Relaxed structures from a DFT study of CHOH adsorbed on Mo(110) precovered with 8.9 Cl per nm²

They can include metastable forms and reference structures, such as a clean host or a free molecule. Learned potentials proposed many of the starting structures, and made any amorphous part.

A slab (CCl10H2Mo64O), relaxed in rev-vdW-DF2 with the first 32 atoms held:
78
Lattice="10.9074 0 0 -3.6358 10.2836 0 0 0 22.5" pbc="T T F"
Mo 0 0 6
Mo 2.727 0 6
Mo 5.454 0 6
Mo 8.181 0 6
Mo -0.909 2.571 6
Mo 1.818 2.571 6
Mo 4.545 2.571 6
Mo 7.272 2.571 6
Mo -1.818 5.142 6
Mo 0.909 5.142 6
Mo 3.636 5.142 6
Mo 6.363 5.142 6
Mo -2.727 7.713 6
Mo 0 7.713 6
Mo 2.727 7.713 6
Mo 5.454 7.713 6
Mo 0.909 1.285 8.226
Mo 3.636 1.285 8.226
Mo 6.363 1.285 8.226
Mo 9.089 1.285 8.226
Mo 0 3.856 8.226
Mo 2.727 3.856 8.226
Mo 5.454 3.856 8.226
Mo 8.181 3.856 8.226
Mo -0.909 6.427 8.226
Mo 1.818 6.427 8.226
Mo 4.545 6.427 8.226
Mo 7.272 6.427 8.226
Mo -1.818 8.998 8.226
Mo 0.909 8.998 8.226
Mo 3.636 8.998 8.226
Mo 6.363 8.998 8.226
Mo 5.444 0.005 10.449
Mo -0.907 2.574 10.385
Mo 0.919 5.156 10.384
Mo 2.729 7.716 10.357
Mo 5.462 7.705 10.449
Mo 4.54 10.278 10.358
Mo -0.001 0.008 10.473
Mo 2.714 0.01 10.55
Mo 1.819 2.569 10.469
Mo 7.279 2.572 10.473
Mo 3.641 5.137 10.452
Mo 6.376 5.133 10.549
Mo 9.087 5.142 10.468
Mo -0.006 7.716 10.452
Mo 4.54 2.576 10.575
Mo -2.721 7.71 10.574
Mo 0.022 3.888 12.438
Mo 1.836 6.454 12.463
Mo 3.639 9.002 12.461
Mo 9.02 1.187 12.557
Mo 0.816 1.284 12.739
Mo 3.628 1.289 12.656
Mo 8.209 3.768 12.737
Mo 5.459 3.862 12.667
Mo 7.278 6.42 12.656
Mo 4.484 6.469 12.659
Mo -1.813 9.004 12.667
Mo 0.969 8.955 12.659
Mo 6.438 1.245 12.798
Mo 2.663 3.918 12.801
Mo -0.831 6.388 12.8
Mo 6.3 9.056 12.797
C 4.496 10.215 14.126
H 3.813 9.245 14.287
Cl 9.992 2.552 14.478
Cl 1.009 5.276 14.509
Cl 4.937 0.328 14.575
Cl 2.381 2.187 14.623
Cl 6.703 2.946 14.648
Cl 4.183 4.807 14.609
Cl 8.542 5.543 14.623
Cl 5.937 7.335 14.575
Cl -0.497 8.115 14.609
Cl -3.091 9.871 14.648
O 8.288 0.15 15.488
H 8.848 0.943 15.62

A slab (CCl10H2Mo64O), relaxed in rev-vdW-DF2 with the first 32 atoms held:
78
Lattice="10.9074 0 0 -3.6358 10.2836 0 0 0 22.5" pbc="T T F"
Mo 0 0 6
Mo 2.727 0 6
Mo 5.454 0 6
Mo 8.181 0 6
Mo -0.909 2.571 6
Mo 1.818 2.571 6
Mo 4.545 2.571 6
Mo 7.272 2.571 6
Mo -1.818 5.142 6
Mo 0.909 5.142 6
Mo 3.636 5.142 6
Mo 6.363 5.142 6
Mo -2.727 7.713 6
Mo 0 7.713 6
Mo 2.727 7.713 6
Mo 5.454 7.713 6
Mo 0.909 1.285 8.226
Mo 3.636 1.285 8.226
Mo 6.363 1.285 8.226
Mo 9.089 1.285 8.226
Mo 0 3.856 8.226
Mo 2.727 3.856 8.226
Mo 5.454 3.856 8.226
Mo 8.181 3.856 8.226
Mo -0.909 6.427 8.226
Mo 1.818 6.427 8.226
Mo 4.545 6.427 8.226
Mo 7.272 6.427 8.226
Mo -1.818 8.998 8.226
Mo 0.909 8.998 8.226
Mo 3.636 8.998 8.226
Mo 6.363 8.998 8.226
Mo 1.832 2.553 10.449
Mo 4.553 2.579 10.419
Mo 6.385 5.157 10.361
Mo -2.721 7.722 10.44
Mo 0.004 7.704 10.436
Mo -0.909 10.275 10.366
Mo 5.448 0.013 10.458
Mo 8.178 0.004 10.542
Mo 7.245 2.585 10.466
Mo 9.976 2.573 10.534
Mo -1.811 5.129 10.467
Mo 0.925 5.136 10.494
Mo 3.619 5.131 10.456
Mo 2.716 7.726 10.499
Mo 5.449 7.725 10.472
Mo 7.268 10.281 10.509
Mo 3.506 1.163 12.498
Mo 5.558 4.099 12.535
Mo -1.774 9.01 12.534
Mo 9.047 1.306 12.634
Mo 0.101 3.76 12.613
Mo 7.276 6.374 12.557
Mo 4.534 6.523 12.57
Mo 0.885 8.912 12.638
Mo 3.585 9.011 12.649
Mo 0.881 1.254 12.736
Mo 6.318 1.429 12.726
Mo 2.815 3.869 12.66
Mo -0.873 6.346 12.675
Mo 1.838 6.361 12.716
Mo 8.265 3.893 12.946
Mo 6.373 8.933 12.854
Cl 4.555 2.621 14.28
C -1.208 4.719 14.274
Cl 8.014 7.884 14.484
Cl 2.409 0.394 14.615
Cl 10.276 0.466 14.607
Cl 6.672 5.016 14.615
Cl 0.446 7.377 14.622
Cl 4.764 7.972 14.623
Cl 2.254 9.933 14.556
Cl 7.801 2.142 14.66
O -0.184 3.825 14.811
Cl 2.605 5.115 14.846
H -1.513 5.406 15.081
H 0.564 4.345 15.209

A slab (CCl10H2Mo64O), relaxed in rev-vdW-DF2 with the first 32 atoms held:
78
Lattice="10.9074 0 0 -3.6358 10.2836 0 0 0 22.5" pbc="T T F"
Mo 0 0 6
Mo 2.727 0 6
Mo 5.454 0 6
Mo 8.181 0 6
Mo -0.909 2.571 6
Mo 1.818 2.571 6
Mo 4.545 2.571 6
Mo 7.272 2.571 6
Mo -1.818 5.142 6
Mo 0.909 5.142 6
Mo 3.636 5.142 6
Mo 6.363 5.142 6
Mo -2.727 7.713 6
Mo 0 7.713 6
Mo 2.727 7.713 6
Mo 5.454 7.713 6
Mo 0.909 1.285 8.226
Mo 3.636 1.285 8.226
Mo 6.363 1.285 8.226
Mo 9.089 1.285 8.226
Mo 0 3.856 8.226
Mo 2.727 3.856 8.226
Mo 5.454 3.856 8.226
Mo 8.181 3.856 8.226
Mo -0.909 6.427 8.226
Mo 1.818 6.427 8.226
Mo 4.545 6.427 8.226
Mo 7.272 6.427 8.226
Mo -1.818 8.998 8.226
Mo 0.909 8.998 8.226
Mo 3.636 8.998 8.226
Mo 6.363 8.998 8.226
Mo 10.899 0.015 10.332
Mo 3.645 5.127 10.346
Mo -0.904 2.586 10.441
Mo 1.81 2.571 10.434
Mo 0.923 5.133 10.434
Mo 6.364 5.148 10.45
Mo 5.462 7.718 10.418
Mo 4.545 10.266 10.443
Mo 4.56 2.561 10.501
Mo 7.254 2.565 10.498
Mo -1.799 5.137 10.514
Mo -2.723 7.722 10.513
Mo 2.742 7.705 10.456
Mo -0.904 10.275 10.513
Mo 1.836 10.263 10.528
Mo -0.018 7.725 10.564
Mo 0.837 1.089 12.534
Mo 2.866 3.93 12.537
Mo 4.516 6.233 12.489
Mo 6.571 9.163 12.509
Mo 3.577 1.21 12.645
Mo 9.059 1.346 12.615
Mo 8.118 3.919 12.619
Mo 1.803 6.354 12.615
Mo 6.389 1.291 12.72
Mo -0.892 6.373 12.664
Mo 7.269 6.486 12.676
Mo 0.983 8.98 12.675
Mo 3.802 8.985 12.696
Mo 0.051 3.745 12.799
Mo 5.513 3.781 12.792
Mo -1.674 8.908 13.034
C 9.531 2.92 14.172
Cl 1.845 2.551 14.34
Cl 5.57 7.639 14.274
Cl 2.322 7.985 14.547
Cl 7.838 0.294 14.599
Cl 4.023 4.936 14.595
Cl 0.438 5.439 14.598
Cl -2.208 7.035 14.689
Cl -3.282 10.045 14.651
Cl -0.093 9.977 14.717
O 8.551 3.831 14.791
Cl 5.733 2.433 14.903
H 9.89 2.24 14.964
H 7.831 3.304 15.226

A slab (CCl10H2Mo64O), relaxed in rev-vdW-DF2 with the first 32 atoms held:
78
Lattice="10.9074 0 0 -3.6358 10.2836 0 0 0 22.5" pbc="T T F"
Mo 0 0 6
Mo 2.727 0 6
Mo 5.454 0 6
Mo 8.181 0 6
Mo -0.909 2.571 6
Mo 1.818 2.571 6
Mo 4.545 2.571 6
Mo 7.272 2.571 6
Mo -1.818 5.142 6
Mo 0.909 5.142 6
Mo 3.636 5.142 6
Mo 6.363 5.142 6
Mo -2.727 7.713 6
Mo 0 7.713 6
Mo 2.727 7.713 6
Mo 5.454 7.713 6
Mo 0.909 1.285 8.226
Mo 3.636 1.285 8.226
Mo 6.363 1.285 8.226
Mo 9.089 1.285 8.226
Mo 0 3.856 8.226
Mo 2.727 3.856 8.226
Mo 5.454 3.856 8.226
Mo 8.181 3.856 8.226
Mo -0.909 6.427 8.226
Mo 1.818 6.427 8.226
Mo 4.545 6.427 8.226
Mo 7.272 6.427 8.226
Mo -1.818 8.998 8.226
Mo 0.909 8.998 8.226
Mo 3.636 8.998 8.226
Mo 6.363 8.998 8.226
Mo -0.891 2.586 10.342
Mo 2.73 7.695 10.346
Mo 8.18 0.002 10.398
Mo 7.264 2.562 10.442
Mo 0.916 5.153 10.435
Mo 5.453 7.726 10.445
Mo 1.837 10.256 10.447
Mo 2.704 0.008 10.53
Mo 10.893 0.025 10.492
Mo 1.815 2.582 10.483
Mo 4.536 2.575 10.52
Mo 3.636 5.119 10.479
Mo 6.352 5.154 10.501
Mo 9.083 5.153 10.475
Mo -2.725 7.719 10.543
Mo 0.005 7.714 10.508
Mo 9.158 1.471 12.54
Mo -0.031 3.769 12.522
Mo 1.895 6.521 12.526
Mo 3.522 8.828 12.527
Mo 3.709 1.18 12.59
Mo 6.47 1.304 12.647
Mo 8.143 3.934 12.584
Mo 4.596 6.407 12.649
Mo -1.849 8.997 12.633
Mo 5.493 3.776 12.696
Mo 7.235 6.446 12.664
Mo 0.911 1.309 12.842
Mo 2.637 3.886 12.762
Mo -0.846 6.36 12.809
Mo 0.84 9.049 12.774
Mo 6.138 9.106 12.756
H 3.385 10.218 13.827
C 8.277 0.053 13.895
Cl 0.918 5.171 14.437
Cl 2.638 2.02 14.632
Cl -0.662 2.431 14.577
Cl 4.182 4.794 14.579
Cl 8.453 5.407 14.608
Cl 5.924 7.373 14.605
Cl -0.636 8.139 14.632
Cl 2.404 8.078 14.613
Cl -3.151 9.828 14.578
Cl 6.293 2.47 14.84
O 8.418 0.057 15.275
H 7.905 0.812 15.642
